Relaxed structures from a DFT study of Br2 adsorbed on bare NiAl(110)

They can include metastable forms and reference structures, such as a clean host or a free molecule. Learned potentials proposed many of the starting structures, and made any amorphous part.

A slab (Al32Br2Ni32), relaxed in r2SCAN+rVV10 with the first 32 atoms held:
66
Lattice="11.4299 0 0 -5.7149 8.0822 0 0 0 23" pbc="T T F"
Al 1.429 0 5
Al 4.286 0 5
Al 7.144 0 5
Al 10.001 0 5
Ni 0 2.021 5
Ni 2.857 2.021 5
Ni 5.715 2.021 5
Ni 8.572 2.021 5
Al -1.429 4.041 5
Al 1.429 4.041 5
Al 4.286 4.041 5
Al 7.144 4.041 5
Ni -2.857 6.062 5
Ni 0 6.062 5
Ni 2.857 6.062 5
Ni 5.715 6.062 5
Ni 0 0 7.021
Ni 2.857 0 7.021
Ni 5.715 0 7.021
Ni 8.572 0 7.021
Al -1.429 2.021 7.021
Al 1.429 2.021 7.021
Al 4.286 2.021 7.021
Al 7.144 2.021 7.021
Ni -2.857 4.041 7.021
Ni 0 4.041 7.021
Ni 2.857 4.041 7.021
Ni 5.715 4.041 7.021
Al -4.286 6.062 7.021
Al -1.429 6.062 7.021
Al 1.429 6.062 7.021
Al 4.286 6.062 7.021
Al 4.293 0.006 9.031
Al 7.139 0.006 9.047
Ni -0.005 2.023 9.039
Ni 5.72 2.016 9.038
Ni 8.572 2.019 8.993
Al -1.425 4.033 9.046
Al 1.422 4.033 9.031
Al 7.153 4.047 9.016
Al 4.283 4.054 9.046
Ni 2.853 6.044 9.029
Ni -2.853 6.077 9.029
Ni 0 6.061 9.043
Ni 5.715 6.061 9.009
Al -4.283 8.067 9.047
Al 4.277 8.074 9.017
Ni 2.857 2.02 9.092
Ni 8.601 0.003 10.947
Ni 8.543 4.036 10.947
Ni 5.764 4.055 10.935
Ni 5.667 8.066 10.935
Ni -0.005 4.058 10.992
Ni 2.85 4.066 10.981
Ni -2.849 8.055 10.981
Ni 0.003 8.062 10.993
Al 1.381 1.92 11.08
Al 7.18 2.024 11.109
Al 9.965 2.014 11.11
Al 4.335 2.12 11.078
Al -1.449 5.988 11.066
Al 1.449 6.132 11.067
Al 4.3 6.055 11.142
Al 7.13 6.066 11.142
Br 4.254 0.537 13.032
Br 1.462 3.502 13.032

A slab (Al32Br2Ni32), relaxed in r2SCAN+rVV10 with the first 32 atoms held:
66
Lattice="11.4299 0 0 -5.7149 8.0822 0 0 0 23" pbc="T T F"
Al 1.429 0 5
Al 4.286 0 5
Al 7.144 0 5
Al 10.001 0 5
Ni 0 2.021 5
Ni 2.857 2.021 5
Ni 5.715 2.021 5
Ni 8.572 2.021 5
Al -1.429 4.041 5
Al 1.429 4.041 5
Al 4.286 4.041 5
Al 7.144 4.041 5
Ni -2.857 6.062 5
Ni 0 6.062 5
Ni 2.857 6.062 5
Ni 5.715 6.062 5
Ni 0 0 7.021
Ni 2.857 0 7.021
Ni 5.715 0 7.021
Ni 8.572 0 7.021
Al -1.429 2.021 7.021
Al 1.429 2.021 7.021
Al 4.286 2.021 7.021
Al 7.144 2.021 7.021
Ni -2.857 4.041 7.021
Ni 0 4.041 7.021
Ni 2.857 4.041 7.021
Ni 5.715 4.041 7.021
Al -4.286 6.062 7.021
Al -1.429 6.062 7.021
Al 1.429 6.062 7.021
Al 4.286 6.062 7.021
Al 7.154 0.007 9.037
Al 10.001 0 9.001
Ni -0.009 2.026 9.011
Ni 8.595 2.016 9.003
Al -1.414 4.048 9.023
Al 1.429 4.041 9.025
Al 4.271 4.035 9.022
Al 7.144 4.041 9.015
Ni 2.867 6.056 9.012
Ni 5.692 6.066 9.003
Al -4.297 8.076 9.037
Al 4.286 0 9.072
Ni 2.842 1.996 9.055
Ni 5.716 2.021 9.078
Ni -2.859 6.061 9.078
Ni 0.015 6.087 9.055
Ni 8.633 0.004 10.911
Ni -2.851 4.037 10.897
Ni 0.004 4.048 10.941
Ni 2.854 4.034 10.941
Ni 5.708 4.046 10.896
Ni 5.654 8.079 10.911
Ni 2.791 0.036 10.972
Ni 0.066 8.046 10.972
Al 1.387 2.047 11.138
Al 4.266 2.056 11.146
Al 7.197 2.054 11.124
Al -1.409 6.026 11.146
Al 1.47 6.036 11.138
Al 7.09 6.028 11.124
Al -1.421 2.038 11.166
Al 4.279 6.045 11.165
Br 5.703 1.158 13.154
Br -2.848 6.924 13.154

A slab (Al32Br2Ni32), relaxed in rev-vdW-DF2 with the first 32 atoms held:
66
Lattice="11.5225 0 0 -5.7612 8.1476 0 0 0 23.1863" pbc="T T F"
Al 1.441 0 5.04
Al 4.321 0 5.04
Al 7.202 0 5.04
Al 10.082 0 5.04
Ni 0 2.037 5.04
Ni 2.88 2.037 5.04
Ni 5.761 2.037 5.04
Ni 8.641 2.037 5.04
Al -1.441 4.074 5.04
Al 1.441 4.074 5.04
Al 4.321 4.074 5.04
Al 7.202 4.074 5.04
Ni -2.88 6.111 5.04
Ni 0 6.111 5.04
Ni 2.88 6.111 5.04
Ni 5.761 6.111 5.04
Ni 0 0 7.078
Ni 2.88 0 7.078
Ni 5.761 0 7.078
Ni 8.641 0 7.078
Al -1.441 2.037 7.078
Al 1.441 2.037 7.078
Al 4.321 2.037 7.078
Al 7.202 2.037 7.078
Ni -2.88 4.074 7.078
Ni 0 4.074 7.078
Ni 2.88 4.074 7.078
Ni 5.761 4.074 7.078
Al -4.321 6.111 7.078
Al -1.441 6.111 7.078
Al 1.441 6.111 7.078
Al 4.321 6.111 7.078
Al 4.328 0.008 9.108
Al 7.202 0.006 9.117
Ni -0.007 2.043 9.11
Ni 5.769 2.031 9.11
Ni 8.642 2.037 9.06
Al -1.44 4.069 9.117
Al 1.433 4.066 9.108
Al 4.322 4.089 9.116
Al 7.211 4.082 9.091
Ni -2.878 6.13 9.099
Ni 0 6.111 9.111
Ni 2.878 6.092 9.099
Ni 5.761 6.111 9.077
Al -4.322 8.133 9.116
Al 4.311 8.14 9.091
Ni 2.881 2.037 9.171
Ni 8.671 0.004 11.04
Ni 5.811 4.091 11.027
Ni 8.612 4.07 11.04
Ni 5.712 8.131 11.027
Ni -0.02 4.092 11.07
Ni 2.888 4.107 11.059
Ni -2.888 8.115 11.059
Ni 0.019 8.13 11.069
Al 1.392 1.937 11.176
Al 7.239 2.042 11.212
Al 10.045 2.032 11.212
Al 4.37 2.138 11.176
Al -1.46 6.045 11.165
Al 4.336 6.107 11.248
Al 7.187 6.115 11.248
Al 1.46 6.176 11.165
Br 4.291 0.561 13.151
Br 1.471 3.513 13.152

A slab (Al32Br2Ni32), relaxed in vdW-DF2 with the first 32 atoms held:
66
Lattice="11.7522 0 0 -5.8761 8.3101 0 0 0 23.6486" pbc="T T F"
Al 1.469 0 5.141
Al 4.407 0 5.141
Al 7.346 0 5.141
Al 10.283 0 5.141
Ni 0 2.078 5.141
Ni 2.938 2.078 5.141
Ni 5.876 2.078 5.141
Ni 8.814 2.078 5.141
Al -1.469 4.155 5.141
Al 1.469 4.155 5.141
Al 4.407 4.155 5.141
Al 7.346 4.155 5.141
Ni -2.938 6.233 5.141
Ni 0 6.233 5.141
Ni 2.938 6.233 5.141
Ni 5.876 6.233 5.141
Ni 0 0 7.219
Ni 2.938 0 7.219
Ni 5.876 0 7.219
Ni 8.814 0 7.219
Al -1.469 2.078 7.219
Al 1.469 2.078 7.219
Al 4.407 2.078 7.219
Al 7.346 2.078 7.219
Ni -2.938 4.155 7.219
Ni 0 4.155 7.219
Ni 2.938 4.155 7.219
Ni 5.876 4.155 7.219
Al -4.407 6.233 7.219
Al -1.469 6.233 7.219
Al 1.469 6.233 7.219
Al 4.407 6.233 7.219
Ni 8.814 2.078 9.209
Ni -2.941 6.239 9.237
Ni 2.941 6.227 9.237
Ni 5.876 6.233 9.243
Al 4.421 0.004 9.327
Al 7.344 -0.001 9.306
Ni 0.009 2.087 9.319
Ni 5.867 2.068 9.319
Al -1.468 4.156 9.306
Al 1.455 4.151 9.327
Al 4.426 4.165 9.271
Al 7.354 4.159 9.277
Ni 0 6.233 9.277
Al -4.426 8.301 9.271
Al 4.398 8.306 9.277
Ni 2.938 2.078 9.367
Ni 3.03 4.192 11.217
Ni 5.912 4.169 11.243
Ni -3.03 8.273 11.217
Ni 5.841 8.297 11.243
Ni -0.065 4.188 11.311
Ni 8.78 4.16 11.262
Ni 0.064 8.277 11.31
Ni 2.972 8.305 11.262
Al 7.402 2.089 11.417
Al 10.226 2.066 11.417
Al -1.509 6.213 11.412
Al 1.509 6.253 11.412
Al 1.443 2.011 11.514
Al 4.433 2.145 11.513
Al 4.424 6.236 11.497
Al 7.328 6.23 11.498
Br 4.8 0.983 13.688
Br 1.074 3.174 13.689

A slab (Al32Br2Ni32), relaxed in RPBE with the first 32 atoms held:
66
Lattice="11.6665 0 0 -5.8332 8.2494 0 0 0 23.4761" pbc="T T F"
Al 1.459 0 5.104
Al 4.375 0 5.104
Al 7.292 0 5.104
Al 10.208 0 5.104
Ni 0 2.063 5.104
Ni 2.916 2.063 5.104
Ni 5.833 2.063 5.104
Ni 8.749 2.063 5.104
Al -1.459 4.125 5.104
Al 1.459 4.125 5.104
Al 4.375 4.125 5.104
Al 7.292 4.125 5.104
Ni -2.916 6.188 5.104
Ni 0 6.188 5.104
Ni 2.916 6.188 5.104
Ni 5.833 6.188 5.104
Ni 0 0 7.166
Ni 2.916 0 7.166
Ni 5.833 0 7.166
Ni 8.749 0 7.166
Al -1.459 2.063 7.166
Al 1.459 2.063 7.166
Al 4.375 2.063 7.166
Al 7.292 2.063 7.166
Ni -2.916 4.125 7.166
Ni 0 4.125 7.166
Ni 2.916 4.125 7.166
Ni 5.833 4.125 7.166
Al -4.375 6.188 7.166
Al -1.459 6.188 7.166
Al 1.459 6.188 7.166
Al 4.375 6.188 7.166
Al 4.382 0.008 9.227
Al 7.293 0.005 9.234
Ni -0.005 2.07 9.223
Ni 5.838 2.055 9.223
Ni 8.75 2.063 9.167
Al -1.46 4.12 9.234
Al 1.452 4.117 9.227
Al 4.377 4.137 9.235
Al 7.301 4.132 9.21
Ni -2.916 6.207 9.207
Ni 0 6.188 9.22
Ni 2.916 6.168 9.207
Ni 5.833 6.187 9.188
Al -4.378 8.237 9.235
Al 4.366 8.243 9.21
Ni 2.917 2.063 9.287
Ni 8.779 0.001 11.188
Ni -0.024 4.147 11.221
Ni 5.881 4.136 11.177
Ni 8.721 4.125 11.188
Ni 2.926 4.153 11.211
Ni -2.927 8.222 11.211
Ni 0.024 8.228 11.221
Ni 5.785 8.239 11.177
Al 1.408 1.976 11.315
Al 7.333 2.067 11.329
Al 10.167 2.058 11.329
Al 4.426 2.15 11.315
Al -1.482 6.128 11.286
Al 1.481 6.248 11.286
Al 4.392 6.183 11.365
Al 7.274 6.192 11.365
Br 4.366 0.584 13.334
Br 1.467 3.542 13.334
